Relaxed surfaces of MnCo2Al4 (R-3m)

Miller indices refer to the conventional cell with roughly a = 4.1 Å, c = 19.5 Å. A slab's termination, or an adsorbate's site, needn't be the most stable one. Unless it was free, the lattice is the bulk crystal's, which may come from another functional.

A (0001) slab with C added as an adsorbate (24 Al, 1 C, 12 Co and 6 Mn atoms, net moment 0.5 μB), relaxed in r2SCAN with the first 21 atoms held:
43
Lattice="0 7.0545 0 -6.1094 3.5273 0 0 0 25.8556" pbc="T T F"
Al 0 0 5.99
Al -2.036 3.527 5.99
Al -4.073 7.055 5.99
Co -2.036 1.176 6.985
Co -4.073 4.703 6.985
Co 0 4.703 6.985
Al -4.073 2.352 7.307
Al 0 2.352 7.307
Al -2.036 5.879 7.307
Mn 0 0 8.492
Mn -2.036 3.527 8.492
Mn -4.073 7.055 8.492
Al -2.036 1.176 9.54
Al -4.073 4.703 9.54
Al 0 4.703 9.54
Co -4.073 2.352 9.89
Co 0 2.352 9.89
Co -2.036 5.879 9.89
Al 0 0 11.027
Al -2.036 3.527 11.027
Al -4.073 7.055 11.027
Al -0.011 2.358 12.341
Al -2.023 5.886 12.328
Al -4.074 9.393 12.341
Co -6.108 3.527 13.435
Co -2.042 3.534 13.473
Co -4.07 7.046 13.474
Al -4.093 4.691 13.781
Al -2.018 1.173 13.851
Al -6.102 8.247 13.855
Mn -4.038 2.348 14.902
Mn -6.095 5.908 14.902
Mn -2.065 5.863 14.859
Al -0.007 7.049 15.93
Al -2.017 3.51 16.066
Al -4.079 7.078 16.067
Co -4.003 4.743 16.402
Co -0.009 4.667 16.403
Co -2.072 8.239 16.399
Al -1.919 5.946 17.355
Al -0.071 2.226 17.505
Al -4.217 9.407 17.505
C -4.893 4.229 17.837

A (0001) slab with CH3 added as an adsorbate (24 Al, 1 C, 12 Co, 3 H and 6 Mn atoms, net moment 0.8 μB), relaxed in r2SCAN with the first 21 atoms held:
46
Lattice="0 7.0545 0 -6.1094 3.5273 0 0 0 25.8556" pbc="T T F"
Al 0 0 5.99
Al -2.036 3.527 5.99
Al -4.073 7.055 5.99
Co -2.036 1.176 6.985
Co -4.073 4.703 6.985
Co 0 4.703 6.985
Al -4.073 2.352 7.307
Al 0 2.352 7.307
Al -2.036 5.879 7.307
Mn 0 0 8.492
Mn -2.036 3.527 8.492
Mn -4.073 7.055 8.492
Al -2.036 1.176 9.54
Al -4.073 4.703 9.54
Al 0 4.703 9.54
Co -4.073 2.352 9.89
Co 0 2.352 9.89
Co -2.036 5.879 9.89
Al 0 0 11.027
Al -2.036 3.527 11.027
Al -4.073 7.055 11.027
Al -0.001 2.351 12.345
Al -2.038 5.88 12.32
Al -4.073 9.405 12.32
Co -2.042 3.529 13.467
Co -0.001 7.05 13.467
Co -4.071 7.056 13.465
Al -2.029 1.181 13.798
Al -4.083 4.708 13.796
Al -0.002 4.693 13.797
Mn -2.039 5.878 14.842
Mn -4.075 9.406 14.842
Mn -0.001 2.351 14.936
Al -0.002 0.019 16.052
Al -2.021 3.517 16.051
Al -4.092 7.045 16.052
Co -4.046 4.686 16.308
Co -0.002 4.736 16.309
Co -2.067 8.214 16.308
Al -2.038 5.879 17.33
Al -4.074 9.406 17.331
Al -0.003 2.351 17.545
C -0.004 2.349 19.51
H -0.004 1.328 19.901
H -0.887 2.858 19.903
H -5.23 6.385 19.903

A (0001) slab (24 Al, 12 Co and 6 Mn atoms), relaxed in r2SCAN with the first 21 atoms held:
42
Lattice="0 7.0545 0 -6.1094 3.5273 0 0 0 25.8556" pbc="T T F"
Al 0 0 5.99
Al -2.036 3.527 5.99
Al -4.073 7.055 5.99
Co -2.036 1.176 6.985
Co -4.073 4.703 6.985
Co 0 4.703 6.985
Al -4.073 2.352 7.307
Al 0 2.352 7.307
Al -2.036 5.879 7.307
Mn 0 0 8.492
Mn -2.036 3.527 8.492
Mn -4.073 7.055 8.492
Al -2.036 1.176 9.54
Al -4.073 4.703 9.54
Al 0 4.703 9.54
Co -4.073 2.352 9.89
Co 0 2.352 9.89
Co -2.036 5.879 9.89
Al 0 0 11.027
Al -2.036 3.527 11.027
Al -4.073 7.055 11.027
Al -4.075 2.352 12.329
Al -6.109 5.879 12.33
Al -2.037 5.877 12.329
Co -2.038 3.528 13.462
Co -4.075 7.054 13.461
Co -0.001 7.053 13.463
Al -4.075 4.704 13.825
Al 0 4.702 13.826
Al -2.038 8.23 13.813
Mn -0.009 2.346 14.865
Mn -4.069 2.352 14.864
Mn -2.036 5.883 14.864
Al -4.078 7.053 16.044
Al 0 0 16.051
Al -2.036 3.529 16.05
Co -4.072 4.701 16.375
Co -0.002 4.706 16.376
Co -2.041 8.228 16.369
Al -0.003 2.351 17.377
Al -2.04 5.882 17.375
Al -4.072 9.403 17.375
